Relaxed structures: Fm-3m SrO(100) on I-42d CuGaS2(101)

7 cells of SrO(100) on 3 of CuGaS2(101), with [001] along [010]; the film is strained by +3.0% and −2.4% in the plane and +0.1% along its normal. The learned potential PET-MAD placed the film on the substrate, for up to three pairs of terminations. DFT then relaxed up to 6 Å on each side of the interface, with the rest of the substrate held and the rest of the film rigid, and the same atoms of each slab alone.

The interface (30 Cu, 30 Ga, 49 O, 60 S and 49 Sr atoms), relaxed in r2SCAN+rVV10:
218
Lattice="5.3055 0 0 -2.6528 17.5959 0 0 0 53.76" pbc="T T F"
S 3.98 5.031 6.594
S 1.327 10.896 6.594
S -1.326 16.762 6.594
S 1.266 2.735 7.582
S 3.919 8.601 7.582
S 1.266 14.466 7.582
Ga 2.272 0.771 7.72
Ga -0.381 6.636 7.72
Ga 2.272 12.501 7.72
Ga 2.645 4.394 8.274
Ga -0.008 10.259 8.274
Ga 2.645 16.124 8.274
S 4.054 0.371 9.003
S 1.401 6.236 9.003
S -1.252 12.102 9.003
Cu 0.099 2.175 9.463
Cu 2.752 8.04 9.463
Cu 0.099 13.906 9.463
S 3.967 3.873 10.104
S 1.314 9.738 10.104
S -1.339 15.604 10.104
Cu -0.033 5.646 10.685
Cu 2.62 11.511 10.685
Cu -0.033 17.377 10.685
S 1.327 1.569 11.297
S 3.98 7.435 11.297
S 1.327 13.3 11.297
Ga 2.653 3.332 11.886
Ga 0 9.197 11.886
Ga 2.653 15.063 11.886
S 1.324 5.098 12.478
S -1.329 10.964 12.478
S 1.324 16.829 12.478
Ga 0 0.999 13.069
Ga 2.653 6.865 13.069
Ga 0 12.73 13.069
S 3.979 2.767 13.663
S 1.326 8.632 13.663
S -1.326 14.497 13.663
Cu 0 4.532 14.252
Cu 2.653 10.397 14.252
Cu 0 16.262 14.252
S 1.329 0.433 14.844
S 3.982 6.298 14.844
S 1.329 12.164 14.844
Cu 2.653 2.199 15.435
Cu 0 8.065 15.435
Cu 2.653 13.93 15.435
S 1.326 3.964 16.024
S -1.326 9.83 16.024
S 1.326 15.695 16.024
Ga 2.653 5.732 16.618
Ga 0 11.597 16.618
Ga 2.653 17.462 16.618
S 3.977 1.633 17.21
S 1.324 7.498 17.21
S -1.329 13.363 17.21
Ga 0 3.399 17.801
Ga 2.653 9.264 17.801
Ga 0 15.13 17.801
S 3.979 5.166 18.395
S 1.326 11.032 18.395
S -1.326 16.897 18.395
Cu 2.653 1.066 18.984
Cu 0 6.931 18.984
Cu 2.653 12.797 18.984
S 1.329 2.832 19.576
S 3.982 8.698 19.576
S 1.329 14.563 19.576
Cu 2.653 4.599 20.167
Cu 0 10.464 20.167
Cu 2.653 16.329 20.167
S 3.979 0.499 20.756
S 1.326 6.364 20.756
S -1.326 12.229 20.756
Ga 0 2.266 21.35
Ga 2.653 8.131 21.35
Ga 0 13.997 21.35
S 3.977 4.032 21.942
S 1.324 9.898 21.942
S -1.329 15.763 21.942
Ga 0 5.798 22.533
Ga 2.653 11.664 22.533
Ga 0 17.529 22.533
S 1.326 1.701 23.127
S 3.979 7.566 23.127
S 1.326 13.431 23.127
Cu 2.653 3.466 23.716
Cu 0 9.331 23.716
Cu 2.653 15.196 23.716
S 1.322 5.208 24.305
S -1.292 11.115 24.274
S 1.319 16.958 24.345
Cu 0.023 1.122 24.945
Cu 2.653 6.954 24.874
Cu -0.035 12.915 24.894
S 1.381 8.764 25.416
S 3.944 2.874 25.488
S -1.345 14.679 25.502
Ga 2.677 10.543 26.021
Ga 0.01 4.576 26.082
Ga 0.007 16.399 26.166
S 4.046 6.417 26.585
S 1.389 12.336 26.572
S 1.345 0.576 26.743
Ga 0.097 8.159 27.202
Ga 2.686 14.112 27.315
Ga 2.724 2.326 27.385
S -1.174 10.012 27.752
S 1.321 4.115 27.914
Cu 2.409 6.088 27.983
Cu -0.227 12.062 27.989
S 1.242 15.777 28.05
Cu 4.967 0.164 28.145
Cu 2.696 8.752 28.643
S 4.007 1.919 29.12
S 1.089 7.492 29.102
S -1.578 13.354 29.101
Cu 0.021 3.893 29.715
Cu 0.136 14.701 29.711
O -0.093 4.349 31.549
O 0.082 14.515 31.637
Sr 2.577 4.351 31.704
Sr -0.072 11.851 31.748
Sr 2.626 14.436 31.741
Sr -0.025 17.084 31.741
Sr -0.129 6.954 31.797
Sr 2.549 9.407 31.823
Sr -0.043 1.766 31.881
O 2.636 6.854 31.923
O -0.125 9.419 31.932
O 2.525 11.895 31.947
O 2.646 16.935 31.904
O 2.443 1.901 32.032
Sr -0.072 4.381 34.342
O 2.583 4.381 34.294
O -0.068 6.86 34.329
O -0.08 11.953 34.304
Sr -0.043 14.442 34.312
O 2.619 14.442 34.307
O -0.04 16.93 34.311
O -0.094 1.89 34.37
Sr 2.586 1.871 34.402
Sr 2.571 6.888 34.352
Sr -0.082 9.416 34.371
O 2.564 9.399 34.353
Sr 2.583 11.924 34.352
Sr 2.605 16.931 34.36
Sr -0.067 1.867 36.919
O 2.586 1.867 36.919
O -0.067 4.38 36.919
Sr 2.586 4.38 36.919
Sr -0.067 6.894 36.919
O 2.586 6.894 36.919
O -0.067 9.408 36.919
Sr 2.586 9.408 36.919
Sr -0.067 11.921 36.919
O 2.586 11.921 36.919
O -0.067 14.435 36.919
Sr 2.586 14.435 36.919
Sr -0.067 16.949 36.919
O 2.586 16.949 36.919
O -0.067 1.867 39.496
Sr 2.586 1.867 39.496
Sr -0.067 4.38 39.496
O 2.586 4.38 39.496
O -0.067 6.894 39.496
Sr 2.586 6.894 39.496
Sr -0.067 9.408 39.496
O 2.586 9.408 39.496
O -0.067 11.921 39.496
Sr 2.586 11.921 39.496
Sr -0.067 14.435 39.496
O 2.586 14.435 39.496
O -0.067 16.949 39.496
Sr 2.586 16.949 39.496
Sr -0.067 1.867 42.074
O 2.586 1.867 42.074
O -0.067 4.38 42.074
Sr 2.586 4.38 42.074
Sr -0.067 6.894 42.074
O 2.586 6.894 42.074
O -0.067 9.408 42.074
Sr 2.586 9.408 42.074
Sr -0.067 11.921 42.074
O 2.586 11.921 42.074
O -0.067 14.435 42.074
Sr 2.586 14.435 42.074
Sr -0.067 16.949 42.074
O 2.586 16.949 42.074
O -0.073 1.865 44.651
Sr 2.589 1.866 44.652
Sr -0.064 4.38 44.652
O 2.58 4.379 44.651
O -0.073 6.893 44.651
Sr 2.589 6.894 44.652
Sr -0.064 9.407 44.652
O 2.58 9.407 44.651
O -0.073 11.92 44.651
Sr 2.589 11.921 44.652
Sr -0.064 14.435 44.652
O 2.58 14.434 44.651
O -0.073 16.948 44.651
Sr 2.589 16.948 44.652
O 2.584 1.86 47.129
O -0.068 4.374 47.129
O 2.584 6.888 47.129
O -0.068 9.401 47.129
O 2.584 11.915 47.129
O -0.068 14.429 47.129
O 2.584 16.943 47.129
Sr -0.069 1.864 47.198
Sr 2.584 4.377 47.198
Sr -0.069 6.891 47.198
Sr 2.584 9.405 47.198
Sr -0.069 11.918 47.198
Sr 2.584 14.432 47.198
Sr -0.068 16.946 47.198

The strained slab of Fm-3m SrO(100) alone (49 O and 49 Sr atoms), relaxed in r2SCAN+rVV10:
98
Lattice="5.3055 0 0 -2.6528 17.5959 0 0 0 28.8" pbc="T T F"
Sr -0.077 1.872 6.713
Sr 2.576 4.386 6.713
Sr -0.077 6.899 6.713
Sr 2.576 9.413 6.713
Sr -0.077 11.927 6.713
Sr 2.576 14.44 6.713
Sr -0.077 16.954 6.713
O 2.576 1.871 6.771
O -0.076 4.385 6.771
O 2.576 6.899 6.771
O -0.076 9.412 6.771
O 2.576 11.926 6.771
O -0.076 14.44 6.771
O 2.576 16.953 6.771
O -0.077 1.872 9.229
O 2.576 4.386 9.229
O -0.077 6.9 9.229
O 2.576 9.414 9.229
O -0.077 11.927 9.229
O 2.576 14.441 9.229
O -0.077 16.955 9.229
Sr 2.576 1.873 9.255
Sr -0.077 4.386 9.255
Sr 2.576 6.9 9.255
Sr -0.077 9.414 9.255
Sr 2.576 11.928 9.255
Sr -0.076 14.441 9.255
Sr 2.576 16.955 9.255
Sr -0.076 1.874 11.823
O 2.577 1.874 11.823
O -0.076 4.388 11.823
Sr 2.577 4.388 11.823
Sr -0.076 6.901 11.823
O 2.577 6.901 11.823
O -0.076 9.415 11.823
Sr 2.577 9.415 11.823
Sr -0.076 11.929 11.823
O 2.577 11.929 11.823
O -0.076 14.442 11.823
Sr 2.577 14.442 11.823
Sr -0.076 16.956 11.823
O 2.577 16.956 11.823
O -0.076 1.874 14.4
Sr 2.577 1.874 14.4
Sr -0.076 4.388 14.4
O 2.577 4.388 14.4
O -0.076 6.901 14.4
Sr 2.577 6.901 14.4
Sr -0.076 9.415 14.4
O 2.577 9.415 14.4
O -0.076 11.929 14.4
Sr 2.577 11.929 14.4
Sr -0.076 14.442 14.4
O 2.577 14.442 14.4
O -0.076 16.956 14.4
Sr 2.577 16.956 14.4
Sr -0.076 1.874 16.978
O 2.577 1.874 16.978
O -0.076 4.388 16.978
Sr 2.577 4.388 16.978
Sr -0.076 6.901 16.978
O 2.577 6.901 16.978
O -0.076 9.415 16.978
Sr 2.577 9.415 16.978
Sr -0.076 11.929 16.978
O 2.577 11.929 16.978
O -0.076 14.442 16.978
Sr 2.577 14.442 16.978
Sr -0.076 16.956 16.978
O 2.577 16.956 16.978
O -0.082 1.873 19.555
Sr 2.58 1.873 19.556
Sr -0.073 4.387 19.556
O 2.571 4.386 19.555
O -0.082 6.9 19.555
Sr 2.58 6.901 19.556
Sr -0.073 9.414 19.556
O 2.571 9.414 19.555
O -0.082 11.927 19.555
Sr 2.58 11.928 19.556
Sr -0.073 14.442 19.556
O 2.571 14.441 19.555
O -0.082 16.955 19.555
Sr 2.58 16.955 19.556
O 2.575 1.867 22.033
O -0.077 4.381 22.033
O 2.575 6.895 22.033
O -0.077 9.408 22.033
O 2.575 11.922 22.033
O -0.077 14.436 22.033
O 2.575 16.95 22.033
Sr -0.077 1.871 22.102
Sr 2.575 4.385 22.102
Sr -0.077 6.898 22.102
Sr 2.575 9.412 22.102
Sr -0.078 11.926 22.102
Sr 2.575 14.439 22.102
Sr -0.077 16.953 22.102

The interface (30 Cu, 30 Ga, 49 O, 60 S and 49 Sr atoms), relaxed in r2SCAN+rVV10:
218
Lattice="5.3055 0 0 -2.6528 17.5959 0 0 0 56" pbc="T T F"
S 3.659 1.563 7.559
S 1.006 7.428 7.559
S -1.647 13.293 7.559
Cu 5.232 0.267 8.113
Cu 2.58 6.132 8.113
Cu -0.073 11.998 8.113
Cu -0.305 2.854 8.765
Cu 2.348 8.719 8.765
Cu -0.305 14.585 8.765
S 4.074 4.95 9.065
S 1.422 10.816 9.065
S -1.231 16.681 9.065
Ga 2.738 0.956 9.516
Ga 0.085 6.821 9.516
Ga 2.738 12.686 9.516
S 1.361 2.685 10.222
S 4.013 8.55 10.222
S 1.361 14.416 10.222
Ga 2.645 4.486 10.811
Ga -0.008 10.351 10.811
Ga 2.645 16.216 10.811
S 3.971 0.38 11.396
S 1.318 6.245 11.396
S -1.335 12.111 11.396
Cu 0.001 2.138 11.973
Cu 2.654 8.004 11.973
Cu 0.001 13.869 11.973
S 3.982 3.899 12.572
S 1.329 9.764 12.572
S -1.324 15.629 12.572
Cu 0 5.665 13.164
Cu 2.653 11.53 13.164
Cu 0 17.395 13.164
S 1.326 1.565 13.753
S 3.979 7.43 13.753
S 1.326 13.295 13.753
Ga 2.653 3.332 14.347
Ga 0 9.197 14.347
Ga 2.653 15.063 14.347
S 1.324 5.098 14.938
S -1.329 10.964 14.938
S 1.324 16.829 14.938
Ga 0 0.999 15.53
Ga 2.653 6.865 15.53
Ga 0 12.73 15.53
S 3.979 2.767 16.123
S 1.326 8.632 16.123
S -1.326 14.497 16.123
Cu 0 4.532 16.712
Cu 2.653 10.397 16.712
Cu 0 16.262 16.712
S 1.329 0.433 17.304
S 3.982 6.298 17.304
S 1.329 12.164 17.304
Cu 2.653 2.199 17.895
Cu 0 8.065 17.895
Cu 2.653 13.93 17.895
S 1.326 3.964 18.485
S -1.326 9.83 18.485
S 1.326 15.695 18.485
Ga 2.653 5.732 19.078
Ga 0 11.597 19.078
Ga 2.653 17.462 19.078
S 3.977 1.633 19.67
S 1.324 7.498 19.67
S -1.329 13.363 19.67
Ga 0 3.399 20.261
Ga 2.653 9.264 20.261
Ga 0 15.13 20.261
S 3.979 5.166 20.855
S 1.326 11.032 20.855
S -1.326 16.897 20.855
Cu 2.653 1.066 21.444
Cu 0 6.931 21.444
Cu 2.653 12.797 21.444
S 1.329 2.832 22.036
S 3.982 8.698 22.036
S 1.329 14.563 22.036
Cu 2.653 4.599 22.627
Cu 0 10.464 22.627
Cu 2.653 16.329 22.627
S 3.979 0.499 23.217
S 1.326 6.364 23.217
S -1.326 12.229 23.217
Ga 0 2.266 23.81
Ga 2.653 8.131 23.81
Ga 0 13.997 23.81
S 3.977 4.032 24.402
S 1.324 9.898 24.402
S -1.329 15.763 24.402
Ga 0.026 5.772 25.006
Ga 2.656 11.661 24.972
Ga -0.011 17.557 24.999
S 1.303 1.703 25.616
S 3.974 7.533 25.588
S 1.341 13.423 25.574
Cu -0.023 9.317 26.183
Cu 2.633 15.22 26.206
Cu 2.694 3.424 26.257
S -1.341 11.107 26.748
S 1.318 5.202 26.786
S 1.32 17.002 26.76
Cu 2.725 6.906 27.435
Cu 0.076 12.801 27.379
Cu 0.026 1.158 27.463
S -1.203 14.63 27.847
S 1.408 8.738 27.86
S 3.905 2.828 28.112
Ga 2.621 10.604 28.544
Ga -0.032 4.588 28.553
Ga -0.039 16.549 28.565
Ga 2.267 14.224 29.006
Ga -0.397 8.318 29.086
S 1.273 0.565 29.294
S 3.945 6.352 29.292
S 1.257 12.268 29.262
Ga 2.566 2.327 30.055
S 1.433 15.883 30.142
S -1.285 10.001 30.189
S 1.215 4.111 30.306
O 2.942 2.043 31.826
Sr -0.026 2.16 32.625
Sr -0.074 12.165 32.85
Sr -0.063 17.078 32.764
Sr 2.646 4.801 32.863
Sr -0.068 7.17 32.929
Sr 2.561 9.674 32.928
Sr 2.583 14.678 32.934
O 2.566 7.159 33.038
O 0.005 9.644 33.047
O 2.594 12.201 32.999
O -0.134 14.686 33.036
O 2.684 17.29 32.998
O -0.2 4.623 33.086
O -0.048 2.134 35.39
O 2.564 4.583 35.414
O -0.07 12.197 35.446
Sr 2.597 17.232 35.411
O -0.045 17.284 35.363
Sr -0.063 4.636 35.46
O -0.074 7.153 35.46
Sr 2.582 7.171 35.493
Sr -0.072 9.686 35.481
O 2.594 9.667 35.476
Sr 2.581 12.185 35.464
Sr -0.073 14.696 35.471
O 2.567 14.716 35.453
Sr 2.598 2.13 35.56
Sr -0.067 2.135 38.035
O 2.585 2.135 38.035
O -0.067 4.649 38.035
Sr 2.585 4.649 38.035
Sr -0.067 7.162 38.035
O 2.585 7.162 38.035
O -0.067 9.676 38.035
Sr 2.585 9.676 38.035
Sr -0.067 12.19 38.035
O 2.585 12.19 38.035
O -0.067 14.703 38.035
Sr 2.585 14.703 38.035
Sr -0.067 17.217 38.035
O 2.585 17.217 38.035
O -0.067 2.135 40.612
Sr 2.585 2.135 40.612
Sr -0.067 4.649 40.612
O 2.585 4.649 40.612
O -0.067 7.162 40.612
Sr 2.585 7.162 40.612
Sr -0.067 9.676 40.612
O 2.585 9.676 40.612
O -0.067 12.19 40.612
Sr 2.585 12.19 40.612
Sr -0.067 14.703 40.612
O 2.585 14.703 40.612
O -0.067 17.217 40.612
Sr 2.585 17.217 40.612
Sr -0.067 2.135 43.19
O 2.585 2.135 43.19
O -0.067 4.649 43.19
Sr 2.585 4.649 43.19
Sr -0.067 7.162 43.19
O 2.585 7.162 43.19
O -0.067 9.676 43.19
Sr 2.585 9.676 43.19
Sr -0.067 12.19 43.19
O 2.585 12.19 43.19
O -0.067 14.703 43.19
Sr 2.585 14.703 43.19
Sr -0.067 17.217 43.19
O 2.585 17.217 43.19
O -0.073 2.134 45.768
Sr 2.589 2.134 45.768
Sr -0.064 4.648 45.768
O 2.579 4.647 45.768
O -0.073 7.161 45.768
Sr 2.589 7.162 45.768
Sr -0.064 9.675 45.768
O 2.579 9.675 45.768
O -0.073 12.188 45.768
Sr 2.589 12.189 45.768
Sr -0.064 14.703 45.768
O 2.58 14.702 45.768
O -0.073 17.216 45.768
Sr 2.589 17.216 45.768
O 2.584 2.128 48.246
O -0.069 4.642 48.246
O 2.584 7.156 48.246
O -0.069 9.67 48.246
O 2.584 12.183 48.246
O -0.069 14.697 48.246
O 2.584 17.211 48.246
Sr -0.069 2.132 48.315
Sr 2.584 4.646 48.315
Sr -0.069 7.159 48.315
Sr 2.584 9.673 48.315
Sr -0.069 12.187 48.315
Sr 2.584 14.7 48.315
Sr -0.069 17.214 48.315
